Relaxed structures from a DFT study of Zn on Si's site in Si2N2O (Cmc21)

They can include metastable forms and reference structures, such as a clean host or a free molecule. Learned potentials proposed many of the starting structures, and made any amorphous part.

A periodic cell (N64O32Si63Zn, net moment 2 μB), relaxed in HSE06:
160
Lattice="-4.4433 -8.2584 -9.7141 4.4433 8.2584 -9.7141 13.33 2.7528 0" pbc="T T T"
N 1.95 -0.712 -17.752
N 11.381 2.082 -17.756
N 6.43 2.084 -17.749
O 8.895 1.139 -17.233
O 13.323 3.908 -17.235
Si 1.53 0.756 -16.978
Si 7.32 0.83 -17
Si 10.465 0.829 -17.001
Si 11.734 3.594 -17.007
N 2.492 -2.08 -15.321
N 1.953 0.671 -15.313
N 6.928 0.678 -15.331
N 10.843 0.682 -15.333
N 6.44 3.437 -15.339
N 11.383 3.439 -15.337
N 2.435 3.403 -15.169
O -0.001 -1.139 -14.821
O 8.881 -1.134 -14.816
O 4.447 1.658 -14.814
O 8.908 4.367 -14.787
Si 7.308 -0.824 -14.571
Si 10.454 -0.824 -14.578
Si 6.04 1.949 -14.587
Si 11.752 1.931 -14.58
Si 7.333 4.681 -14.571
Si 10.476 4.686 -14.569
Si 1.566 -0.853 -14.548
Si 2.886 1.861 -14.493
N 2.484 -3.438 -12.896
N 6.4 -3.43 -12.899
N 1.943 -0.695 -12.884
N 6.926 -0.672 -12.904
N 10.837 -0.671 -12.913
N 6.385 2.082 -12.908
N 11.376 2.086 -12.916
N 6.933 4.826 -12.902
N 10.86 4.836 -12.9
N 15.264 7.585 -12.86
N 2.526 2.025 -12.83
O -0.009 -4.364 -12.35
O 4.438 -1.612 -12.401
O 8.878 1.155 -12.41
O 4.429 3.904 -12.387
O 13.337 3.892 -12.382
O 8.893 6.643 -12.383
Si 7.308 0.838 -12.152
Si 10.453 0.84 -12.163
Si -1.591 -4.669 -12.142
Si 1.567 -4.676 -12.124
Si 2.874 -1.939 -12.133
Si 6.012 -1.92 -12.148
Si 1.565 0.8 -12.101
Si 2.863 3.571 -12.118
Si 6.008 3.585 -12.149
Si 11.761 3.581 -12.14
Si 7.321 6.329 -12.149
Si 10.466 6.333 -12.137
N -1.993 -4.824 -10.474
N 1.973 -4.82 -10.46
N 6.983 -4.812 -10.47
N 2.512 -2.081 -10.461
N 6.375 -2.052 -10.473
N 6.921 0.701 -10.482
N 10.837 0.696 -10.509
N 2.476 3.431 -10.454
N 6.38 3.44 -10.474
N 11.39 3.432 -10.471
N 6.95 6.179 -10.472
N 10.837 6.185 -10.466
N 11.355 8.942 -10.467
N 15.281 8.953 -10.454
N 1.933 0.661 -10.438
O 4.489 -3.923 -10.07
O 8.856 -1.133 -10.13
O 4.424 1.614 -9.977
O 8.892 4.352 -9.95
O 13.322 7.135 -9.955
O -0.008 -6.64 -9.905
O 0 -1.158 -9.946
O 4.453 7.099 -9.938
Si -1.588 -6.335 -9.784
Si 1.578 -6.313 -9.689
Si 2.939 -3.587 -9.721
Si 6.035 -3.57 -9.738
Si 1.571 -0.857 -9.691
Si 7.321 -0.808 -9.745
Si 10.402 -0.794 -9.735
Si 2.856 1.917 -9.705
Si 5.993 1.931 -9.722
Si 11.754 1.912 -9.712
Si 7.319 4.667 -9.717
Si 10.467 4.671 -9.712
Si 6.027 7.417 -9.728
Si 11.746 7.438 -9.712
Si 14.894 7.439 -9.706
Si 16.213 10.193 -9.71
N -1.977 -6.299 -8.087
N 6.387 -3.415 -8.057
N 7.018 -0.666 -8.053
N 10.598 -0.609 -8.097
N 2.759 -3.45 -8.027
N 1.969 -0.704 -8.029
N 2.495 2.066 -8.034
N 6.344 2.065 -8.046
N 11.367 2.078 -8.045
N 6.94 4.808 -8.042
N 10.846 4.827 -8.042
N 11.376 7.581 -8.04
N 15.279 7.58 -8.04
O 0.26 -4.077 -7.708
O 4.507 -1.477 -7.502
O 4.434 3.917 -7.514
O 13.337 3.88 -7.53
O 8.887 6.642 -7.52
O 8.844 1.333 -7.419
Si 1.68 -4.614 -7.32
Zn -1.451 -4.543 -7.298
Si 2.956 -1.912 -7.287
Si 6.059 -1.891 -7.298
Si 1.578 0.809 -7.286
Si 10.397 0.848 -7.303
Si 7.309 0.859 -7.28
Si 2.864 3.578 -7.285
Si 6.002 3.574 -7.285
Si 11.76 3.572 -7.29
Si 7.324 6.302 -7.278
Si 10.467 6.33 -7.285
N 2.532 -2.07 -5.621
N 6.419 -2.077 -5.624
N 1.949 0.675 -5.613
N 6.903 0.674 -5.613
N 10.836 0.676 -5.612
N 2.48 3.432 -5.617
N 6.392 3.429 -5.614
N 11.388 3.432 -5.613
N 10.837 6.184 -5.613
O 0.006 -1.159 -5.091
O 8.873 -1.142 -5.09
O 4.433 1.62 -5.094
O 8.889 4.359 -5.087
Si 1.584 -0.843 -4.874
Si 7.293 -0.82 -4.854
Si 2.86 1.927 -4.861
Si 6.004 1.927 -4.85
Si 11.764 1.922 -4.86
Si 10.465 4.675 -4.857
Si 10.41 -0.769 -4.801
Si 7.315 4.665 -4.849
N 1.96 -0.691 -3.201
N 6.933 -0.673 -3.18
N 2.489 2.077 -3.189
N 6.383 2.077 -3.179
N 11.378 2.073 -3.184
O 8.88 1.15 -2.652
O 13.335 3.888 -2.703
Si 1.572 0.815 -2.461
Si 7.302 0.836 -2.419
Si 10.454 0.848 -2.404
Si 11.766 3.583 -2.437
N 1.953 0.658 -0.793

A periodic cell (N64O32Si63Zn, charge -1, net moment 1 μB), relaxed in HSE06:
160
Lattice="-4.4433 -8.2584 -9.7141 4.4433 8.2584 -9.7141 13.33 2.7528 0" pbc="T T T"
N 1.927 -0.68 -17.75
N 6.404 2.078 -17.755
N 11.373 2.077 -17.764
O 8.892 1.132 -17.271
O 13.32 3.895 -17.204
Si 1.567 0.826 -16.98
Si 7.321 0.825 -17.009
Si 10.461 0.814 -17.03
Si 11.738 3.588 -16.998
N 10.845 0.66 -15.366
N 2.46 -2.073 -15.322
N 1.981 0.68 -15.319
N 6.984 0.698 -15.326
N 2.509 3.421 -15.317
N 11.333 3.434 -15.335
N 6.38 3.456 -15.329
O 8.86 4.378 -14.983
O 4.491 1.589 -14.923
O 8.897 -1.153 -14.796
O -0.008 -1.133 -14.766
Si 7.325 -0.817 -14.569
Si 10.471 -0.834 -14.579
Si 2.938 1.916 -14.574
Si 6.038 1.939 -14.592
Si 11.741 1.93 -14.63
Si 7.325 4.701 -14.6
Si 10.409 4.714 -14.583
Si 1.575 -0.808 -14.542
N 10.612 4.901 -12.955
N 2.493 -3.433 -12.893
N 6.399 -3.432 -12.901
N 2.001 -0.676 -12.894
N 6.942 -0.668 -12.899
N 10.837 -0.706 -12.892
N 11.353 1.964 -12.944
N 2.764 2.05 -12.879
N 6.388 2.092 -12.911
N 7.014 4.841 -12.91
N 15.301 7.552 -12.888
O 13.59 4.135 -12.654
O 0.001 -4.373 -12.378
O 4.46 -1.62 -12.379
O 8.881 1.154 -12.382
O 4.507 4.027 -12.35
O 8.843 6.837 -12.289
Si 1.665 0.885 -12.188
Si -1.566 -4.702 -12.132
Si 1.58 -4.681 -12.14
Si 2.885 -1.925 -12.139
Si 6.03 -1.925 -12.147
Si 7.297 0.843 -12.148
Si 10.424 0.77 -12.101
Si 2.954 3.588 -12.142
Si 6.062 3.616 -12.147
Zn 11.881 3.725 -12.088
Si 10.398 6.345 -12.144
Si 7.312 6.365 -12.134
N -1.951 -4.839 -10.463
N 1.951 -4.825 -10.468
N 6.921 -4.828 -10.479
N 2.504 -2.069 -10.47
N 6.406 -2.072 -10.478
N 1.969 0.68 -10.485
N 6.937 0.685 -10.479
N 10.847 0.667 -10.45
N 2.523 3.431 -10.478
N 6.424 3.431 -10.475
N 6.896 6.178 -10.471
N 10.819 6.19 -10.463
N 11.391 8.94 -10.467
N 15.28 8.931 -10.474
N 11.424 3.442 -10.256
O 4.44 -3.893 -9.955
O 8.892 -1.142 -9.958
O 4.429 7.129 -9.956
O 0.004 -6.652 -9.94
O 0.006 -1.201 -9.937
O 4.457 1.615 -9.932
O 8.884 4.396 -9.935
O 13.33 7.109 -9.942
Si -1.571 -6.347 -9.705
Si 1.581 -6.337 -9.713
Si 2.866 -3.573 -9.714
Si 6.013 -3.577 -9.723
Si 1.564 -0.82 -9.733
Si 7.318 -0.822 -9.723
Si 10.467 -0.836 -9.696
Si 2.875 1.917 -9.718
Si 6.029 1.935 -9.713
Si 11.769 1.94 -9.667
Si 7.321 4.688 -9.707
Si 10.474 4.669 -9.683
Si 6.002 7.429 -9.709
Si 11.747 7.415 -9.719
Si 14.907 7.413 -9.731
Si 16.187 10.185 -9.721
N 6.396 -3.424 -8.059
N 1.941 -0.667 -8.053
N 6.93 -0.667 -8.061
N 15.293 7.568 -8.06
N -1.957 -6.197 -8.037
N 2.481 -3.423 -8.046
N 10.825 -0.704 -8.022
N 11.42 2.02 -7.97
N 2.487 2.072 -8.046
N 6.414 2.081 -8.042
N 6.932 4.835 -8.034
N 10.786 4.834 -7.983
N 11.37 7.579 -8.038
O 4.435 -1.601 -7.553
O -0.005 -4.373 -7.536
O 8.895 1.13 -7.518
O 4.45 3.887 -7.521
O 13.314 3.918 -7.502
O 8.866 6.691 -7.488
Si -1.574 -4.693 -7.275
Si 1.57 -4.672 -7.289
Si 2.861 -1.909 -7.298
Si 6.01 -1.913 -7.307
Si 1.555 0.833 -7.291
Si 7.321 0.827 -7.283
Si 10.465 0.805 -7.255
Si 2.875 3.573 -7.293
Si 6.026 3.582 -7.281
Si 11.737 3.576 -7.286
Si 7.298 6.343 -7.272
Si 10.439 6.346 -7.266
N 6.397 -2.057 -5.656
N 2.478 -2.05 -5.626
N 1.942 0.686 -5.616
N 6.943 0.678 -5.614
N 10.821 0.659 -5.582
N 2.503 3.429 -5.615
N 6.396 3.43 -5.609
N 11.365 3.433 -5.603
N 10.831 6.208 -5.593
O 8.885 -1.156 -5.084
O -0.017 -1.14 -5.114
O 4.449 1.605 -5.089
O 8.879 4.385 -5.091
Si 1.551 -0.82 -4.864
Si 7.307 -0.842 -4.85
Si 2.874 1.917 -4.859
Si 6.026 1.919 -4.854
Si 11.741 1.922 -4.859
Si 7.303 4.686 -4.853
Si 10.457 4.687 -4.858
Si 10.457 -0.856 -4.837
N 1.902 -0.687 -3.187
N 6.918 -0.673 -3.186
N 2.495 2.058 -3.184
N 6.406 2.075 -3.183
N 11.382 2.064 -3.181
O 8.894 1.125 -2.674
O 13.322 3.914 -2.654
Si 1.562 0.822 -2.427
Si 7.316 0.816 -2.43
Si 10.466 0.807 -2.433
Si 11.751 3.575 -2.433
N 1.95 0.674 -0.756

A periodic cell (N64O32Si63Zn, charge -2), relaxed in HSE06:
160
Lattice="-4.4433 -8.2584 -9.7141 4.4433 8.2584 -9.7141 13.33 2.7528 0" pbc="T T T"
N 1.933 -0.681 -17.751
N 6.413 2.081 -17.755
N 11.375 2.076 -17.763
O 8.903 1.13 -17.266
O 13.324 3.898 -17.214
Si 1.568 0.827 -16.981
Si 7.334 0.826 -17.007
Si 10.477 0.813 -17.006
Si 11.744 3.578 -16.976
N 10.862 0.646 -15.357
N 2.479 -2.069 -15.32
N 1.999 0.686 -15.326
N 6.984 0.697 -15.327
N 2.512 3.424 -15.319
N 11.339 3.428 -15.327
N 6.386 3.457 -15.327
O 8.865 4.383 -14.992
O 0.008 -1.1 -14.897
O 4.5 1.599 -14.914
O 8.888 -1.162 -14.83
Si 1.559 -0.804 -14.563
Si 7.326 -0.819 -14.571
Si 10.463 -0.835 -14.569
Si 2.944 1.918 -14.574
Si 6.049 1.939 -14.586
Si 11.753 1.919 -14.551
Si 7.337 4.699 -14.599
Si 10.421 4.698 -14.571
N 10.596 4.923 -12.95
N 2.479 -3.427 -12.896
N 6.395 -3.432 -12.903
N 10.776 -0.756 -12.885
N 1.971 -0.669 -12.904
N 6.934 -0.671 -12.903
N 11.431 1.912 -12.939
N 2.759 2.049 -12.881
N 6.404 2.088 -12.907
N 7.021 4.84 -12.908
N 15.31 7.555 -12.891
O 13.567 4.189 -12.607
O -0.013 -4.383 -12.38
O 4.447 -1.62 -12.386
O 8.895 1.12 -12.36
O 4.515 4.016 -12.348
O 8.838 6.861 -12.273
Si 6.019 -1.922 -12.15
Si 10.495 0.812 -12.151
Si 1.635 0.896 -12.19
Si -1.591 -4.702 -12.141
Si 1.564 -4.675 -12.142
Si 2.865 -1.913 -12.148
Si 7.329 0.835 -12.145
Si 2.957 3.584 -12.144
Si 6.073 3.609 -12.147
Zn 11.83 3.649 -12.13
Si 7.315 6.365 -12.131
Si 10.397 6.352 -12.147
N -1.955 -4.844 -10.464
N 1.944 -4.82 -10.47
N 6.918 -4.829 -10.481
N 2.502 -2.065 -10.475
N 6.396 -2.073 -10.479
N 1.973 0.677 -10.488
N 6.933 0.677 -10.478
N 10.844 0.668 -10.455
N 2.524 3.432 -10.479
N 6.431 3.428 -10.473
N 6.893 6.173 -10.47
N 10.816 6.204 -10.46
N 11.396 8.95 -10.467
N 15.286 8.932 -10.476
N 11.442 3.451 -10.249
O 4.438 -3.895 -9.951
O 4.43 7.132 -9.956
O 0.006 -6.654 -9.934
O 0.009 -1.205 -9.916
O 8.887 -1.159 -9.944
O 4.458 1.62 -9.931
O 8.891 4.403 -9.932
O 13.333 7.119 -9.942
Si -1.572 -6.344 -9.709
Si 1.583 -6.332 -9.712
Si 2.863 -3.569 -9.719
Si 6.013 -3.579 -9.718
Si 1.562 -0.817 -9.733
Si 7.317 -0.827 -9.722
Si 10.464 -0.825 -9.712
Si 2.874 1.917 -9.721
Si 6.033 1.93 -9.715
Si 11.763 1.935 -9.684
Si 7.327 4.686 -9.706
Si 10.488 4.673 -9.693
Si 6.003 7.427 -9.707
Si 11.749 7.421 -9.72
Si 14.911 7.416 -9.728
Si 16.186 10.187 -9.715
N 6.403 -3.431 -8.058
N 1.951 -0.666 -8.053
N 6.925 -0.67 -8.06
N 15.298 7.569 -8.06
N -1.954 -6.198 -8.04
N 2.479 -3.421 -8.049
N 10.825 -0.706 -8.029
N 11.419 2.02 -7.974
N 2.488 2.071 -8.048
N 6.415 2.079 -8.042
N 6.934 4.833 -8.034
N 10.791 4.839 -7.987
N 11.374 7.583 -8.038
O -0.002 -4.377 -7.533
O 4.439 -1.609 -7.55
O 8.894 1.126 -7.517
O 4.449 3.881 -7.52
O 13.318 3.913 -7.498
O 8.87 6.691 -7.5
Si -1.576 -4.693 -7.282
Si 1.573 -4.673 -7.287
Si 2.864 -1.911 -7.297
Si 6.016 -1.924 -7.302
Si 1.559 0.832 -7.291
Si 7.32 0.822 -7.284
Si 10.467 0.803 -7.264
Si 2.872 3.573 -7.287
Si 6.025 3.58 -7.282
Si 11.736 3.574 -7.297
Si 7.302 6.342 -7.272
Si 10.442 6.347 -7.27
N 6.403 -2.062 -5.654
N 2.477 -2.054 -5.626
N 1.947 0.678 -5.617
N 6.945 0.678 -5.613
N 10.821 0.661 -5.587
N 2.495 3.417 -5.616
N 6.397 3.431 -5.61
N 11.365 3.436 -5.608
N 10.82 6.21 -5.595
O 8.887 -1.151 -5.078
O -0.019 -1.141 -5.118
O 4.451 1.603 -5.093
O 8.878 4.372 -5.083
Si 1.551 -0.825 -4.864
Si 2.874 1.913 -4.858
Si 6.027 1.919 -4.855
Si 11.739 1.924 -4.866
Si 7.302 4.689 -4.853
Si 10.455 4.687 -4.861
Si 10.46 -0.854 -4.839
Si 7.305 -0.846 -4.847
N 1.892 -0.697 -3.186
N 6.916 -0.66 -3.186
N 2.506 2.037 -3.183
N 6.408 2.083 -3.185
N 11.383 2.066 -3.186
O 8.899 1.129 -2.672
O 13.322 3.912 -2.652
Si 1.564 0.815 -2.428
Si 7.318 0.824 -2.431
Si 10.472 0.808 -2.434
Si 11.749 3.577 -2.434
N 1.954 0.669 -0.757

A periodic cell (N64O32Si63Zn, net moment 2 μB), relaxed in DD-r2SCAN (31.1% exact exchange):
160
Lattice="-4.4162 -8.2106 -9.6588 4.4162 8.2106 -9.6588 13.2486 2.7369 0" pbc="T T T"
N 11.319 2.066 -17.652
N 1.927 -0.719 -17.646
N 6.388 2.067 -17.644
O 8.842 1.132 -17.137
O 13.244 3.889 -17.143
Si 1.517 0.741 -16.877
Si 7.277 0.823 -16.901
Si 10.401 0.823 -16.903
Si 11.665 3.573 -16.91
N 2.482 -2.072 -15.23
N 1.935 0.664 -15.222
N 6.891 0.675 -15.241
N 10.771 0.678 -15.243
N 6.395 3.418 -15.248
N 11.322 3.419 -15.247
N 2.425 3.383 -15.079
O -0.001 -1.138 -14.738
O 8.826 -1.132 -14.733
O 4.42 1.645 -14.733
O 8.854 4.335 -14.704
Si 1.556 -0.854 -14.463
Si 7.263 -0.822 -14.487
Si 10.389 -0.822 -14.494
Si 6.002 1.935 -14.504
Si 11.682 1.917 -14.495
Si 7.29 4.652 -14.486
Si 10.412 4.655 -14.486
Si 2.869 1.841 -14.408
N 2.474 -3.424 -12.819
N 6.356 -3.413 -12.822
N 1.925 -0.697 -12.807
N 6.887 -0.672 -12.827
N 10.764 -0.671 -12.837
N 2.514 2.009 -12.755
N 6.34 2.066 -12.832
N 11.311 2.07 -12.84
N 6.895 4.794 -12.825
N 10.788 4.804 -12.824
N 15.166 7.538 -12.784
O -0.011 -4.338 -12.278
O 4.41 -1.603 -12.333
O 8.823 1.149 -12.341
O 4.4 3.88 -12.321
O 13.255 3.869 -12.314
O 8.838 6.604 -12.314
Si 1.556 -4.651 -12.052
Si -1.582 -4.642 -12.07
Si 2.857 -1.93 -12.061
Si 5.974 -1.91 -12.077
Si 7.263 0.832 -12.082
Si 10.387 0.834 -12.092
Si 5.969 3.563 -12.079
Si 11.69 3.559 -12.07
Si 7.276 6.29 -12.077
Si 10.401 6.295 -12.067
Si 1.554 0.793 -12.031
Si 2.844 3.549 -12.048
N -1.979 -4.795 -10.408
N 1.957 -4.793 -10.397
N 6.946 -4.784 -10.407
N 2.502 -2.07 -10.398
N 6.329 -2.039 -10.41
N 1.915 0.657 -10.375
N 6.882 0.698 -10.42
N 10.766 0.692 -10.447
N 2.465 3.411 -10.392
N 6.333 3.42 -10.412
N 11.326 3.412 -10.408
N 6.913 6.143 -10.409
N 10.764 6.148 -10.404
N 11.289 8.89 -10.404
N 15.181 8.901 -10.391
O 8.799 -1.129 -10.082
O 4.463 -3.906 -10.015
O 0 -1.157 -9.891
O 4.395 1.6 -9.925
O 8.837 4.321 -9.897
O 4.425 7.053 -9.888
O 13.239 7.09 -9.9
O -0.008 -6.605 -9.844
Si -1.577 -6.3 -9.73
Si 2.923 -3.57 -9.664
Si 5.997 -3.552 -9.682
Si 7.276 -0.805 -9.689
Si 10.331 -0.789 -9.676
Si 5.953 1.916 -9.665
Si 11.683 1.898 -9.655
Si 7.275 4.635 -9.66
Si 10.402 4.641 -9.656
Si 5.988 7.369 -9.669
Si 11.673 7.392 -9.655
Si 16.115 10.131 -9.654
Si 1.568 -6.279 -9.631
Si 1.56 -0.856 -9.634
Si 2.838 1.903 -9.649
Si 14.801 7.394 -9.649
N -1.964 -6.264 -8.036
N 2.752 -3.434 -7.978
N 6.343 -3.399 -8.009
N 1.952 -0.705 -7.98
N 6.982 -0.666 -8.004
N 10.508 -0.607 -8.046
N 2.485 2.049 -7.985
N 6.294 2.047 -7.997
N 11.302 2.062 -7.996
N 6.904 4.772 -7.993
N 10.774 4.795 -7.993
N 11.311 7.533 -7.99
N 15.18 7.531 -7.991
O 0.263 -4.058 -7.669
O 4.481 -1.465 -7.461
O 4.406 3.896 -7.472
O 13.255 3.856 -7.49
O 8.831 6.604 -7.479
O 8.785 1.338 -7.374
Si 1.674 -4.588 -7.278
Zn -1.442 -4.495 -7.262
Si 6.023 -1.88 -7.255
Si 10.325 0.845 -7.26
Si 2.941 -1.902 -7.244
Si 1.567 0.803 -7.243
Si 7.262 0.854 -7.236
Si 11.689 3.55 -7.248
Si 2.847 3.556 -7.241
Si 5.963 3.551 -7.241
Si 7.278 6.261 -7.235
Si 10.4 6.292 -7.242
N 2.522 -2.058 -5.585
N 6.374 -2.066 -5.589
N 1.93 0.671 -5.577
N 6.864 0.668 -5.577
N 10.762 0.675 -5.577
N 2.469 3.412 -5.582
N 6.347 3.407 -5.579
N 11.324 3.413 -5.578
N 10.764 6.148 -5.578
O 0.006 -1.159 -5.063
O 8.818 -1.144 -5.063
O 4.404 1.606 -5.066
O 8.835 4.327 -5.059
Si 1.573 -0.842 -4.843
Si 7.248 -0.819 -4.824
Si 10.34 -0.761 -4.771
Si 2.841 1.913 -4.83
Si 5.964 1.912 -4.82
Si 11.692 1.909 -4.831
Si 7.271 4.632 -4.819
Si 10.4 4.645 -4.827
N 1.943 -0.691 -3.178
N 6.895 -0.673 -3.159
N 2.479 2.061 -3.165
N 6.337 2.06 -3.157
N 11.312 2.057 -3.163
O 13.253 3.865 -2.689
O 8.824 1.144 -2.639
Si 1.561 0.809 -2.444
Si 7.256 0.829 -2.403
Si 10.388 0.842 -2.388
Si 11.695 3.561 -2.421
N 1.935 0.653 -0.783

A periodic cell (N64O32Si63Zn, charge -1, net moment 1 μB), relaxed in DD-r2SCAN (31.1% exact exchange):
160
Lattice="-4.4162 -8.2106 -9.6588 4.4162 8.2106 -9.6588 13.2486 2.7369 0" pbc="T T T"
N 6.36 2.063 -17.651
N 11.308 2.062 -17.658
N 1.908 -0.681 -17.646
O 8.837 1.125 -17.174
O 13.237 3.874 -17.106
Si 1.555 0.82 -16.882
Si 7.276 0.818 -16.911
Si 10.395 0.808 -16.93
Si 11.665 3.568 -16.899
N 10.773 0.656 -15.273
N 2.449 -2.062 -15.232
N 1.964 0.675 -15.229
N 6.945 0.694 -15.236
N 2.498 3.4 -15.226
N 6.334 3.437 -15.239
N 11.266 3.415 -15.244
O 8.804 4.35 -14.905
O 4.463 1.575 -14.838
O 8.842 -1.151 -14.718
O -0.008 -1.131 -14.68
Si 1.565 -0.807 -14.458
Si 7.28 -0.815 -14.487
Si 10.405 -0.833 -14.493
Si 2.921 1.902 -14.489
Si 6 1.925 -14.508
Si 11.672 1.917 -14.549
Si 7.281 4.671 -14.517
Si 10.341 4.686 -14.496
N 11.286 1.95 -12.866
N 10.527 4.871 -12.877
N 2.482 -3.417 -12.817
N 6.354 -3.416 -12.826
N 1.984 -0.677 -12.818
N 6.907 -0.668 -12.823
N 10.76 -0.712 -12.814
N 2.75 2.035 -12.803
N 6.345 2.077 -12.836
N 6.977 4.809 -12.834
N 15.202 7.503 -12.811
O 13.506 4.102 -12.594
O -0.001 -4.348 -12.31
O 4.434 -1.61 -12.312
O 8.83 1.152 -12.317
O 4.48 4.003 -12.283
O 8.784 6.807 -12.216
Si -1.558 -4.679 -12.062
Si 1.568 -4.655 -12.07
Si 2.869 -1.915 -12.068
Si 5.993 -1.915 -12.078
Si 7.256 0.838 -12.079
Si 1.654 0.877 -12.119
Si 2.938 3.566 -12.072
Si 6.025 3.595 -12.078
Si 7.265 6.328 -12.063
Si 10.327 6.309 -12.075
Si 10.358 0.757 -12.028
Zn 11.809 3.723 -12.013
N -1.934 -4.814 -10.4
N 1.932 -4.797 -10.406
N 6.882 -4.8 -10.416
N 2.494 -2.056 -10.408
N 6.361 -2.06 -10.416
N 1.948 0.677 -10.424
N 6.901 0.681 -10.418
N 10.777 0.659 -10.388
N 2.513 3.412 -10.415
N 6.378 3.41 -10.413
N 6.855 6.141 -10.408
N 10.747 6.154 -10.401
N 11.326 8.889 -10.405
N 15.179 8.879 -10.411
N 11.355 3.42 -10.194
O 0.004 -6.62 -9.885
O 4.411 -3.874 -9.901
O 0.005 -1.199 -9.885
O 8.838 -1.141 -9.904
O 4.429 1.599 -9.877
O 8.827 4.366 -9.881
O 4.399 7.083 -9.9
O 13.249 7.062 -9.887
Si 1.57 -6.303 -9.656
Si 2.847 -3.555 -9.658
Si 5.974 -3.559 -9.667
Si 1.553 -0.817 -9.677
Si 7.274 -0.82 -9.667
Si 2.857 1.904 -9.662
Si 5.991 1.92 -9.657
Si 7.274 4.658 -9.651
Si 5.962 7.382 -9.652
Si 11.676 7.369 -9.662
Si 14.814 7.367 -9.673
Si 16.086 10.123 -9.664
Si -1.561 -6.315 -9.648
Si 10.402 -0.838 -9.638
Si 11.697 1.926 -9.612
Si 10.406 4.639 -9.628
N -1.941 -6.166 -7.989
N 2.469 -3.407 -7.998
N 6.35 -3.408 -8.011
N 1.923 -0.666 -8.005
N 6.892 -0.667 -8.013
N 10.753 -0.706 -7.973
N 2.475 2.056 -7.998
N 6.369 2.064 -7.994
N 6.893 4.803 -7.986
N 11.305 7.531 -7.99
N 15.194 7.521 -8.01
N 11.355 2.004 -7.922
N 10.713 4.802 -7.936
O -0.006 -4.349 -7.496
O 4.406 -1.591 -7.512
O 8.84 1.123 -7.479
O 4.421 3.863 -7.481
O 13.231 3.895 -7.461
O 8.81 6.653 -7.448
Si 2.842 -1.899 -7.256
Si 5.971 -1.903 -7.264
Si -1.564 -4.669 -7.232
Si 1.559 -4.647 -7.247
Si 1.542 0.827 -7.249
Si 7.277 0.82 -7.241
Si 10.4 0.799 -7.213
Si 2.857 3.551 -7.249
Si 5.987 3.559 -7.239
Si 11.663 3.554 -7.244
Si 7.252 6.304 -7.23
Si 10.373 6.307 -7.224
N 2.466 -2.038 -5.591
N 6.352 -2.045 -5.621
N 1.924 0.681 -5.582
N 6.906 0.674 -5.579
N 2.493 3.407 -5.58
N 6.35 3.41 -5.574
N 11.298 3.413 -5.568
N 10.758 6.172 -5.559
N 10.748 0.655 -5.548
O 8.83 -1.154 -5.057
O -0.019 -1.138 -5.089
O 4.421 1.59 -5.064
O 8.824 4.355 -5.064
Si 10.392 -0.854 -4.808
Si 1.538 -0.819 -4.835
Si 7.263 -0.841 -4.821
Si 2.856 1.901 -4.83
Si 5.987 1.904 -4.825
Si 11.668 1.907 -4.831
Si 7.258 4.655 -4.824
Si 10.391 4.657 -4.83
N 1.88 -0.689 -3.167
N 6.879 -0.673 -3.166
N 2.486 2.039 -3.163
N 11.317 2.048 -3.16
N 6.36 2.059 -3.162
O 8.839 1.117 -2.662
O 13.24 3.893 -2.64
Si 1.55 0.814 -2.412
Si 7.271 0.809 -2.415
Si 10.401 0.8 -2.418
Si 11.679 3.553 -2.418
N 1.932 0.668 -0.749
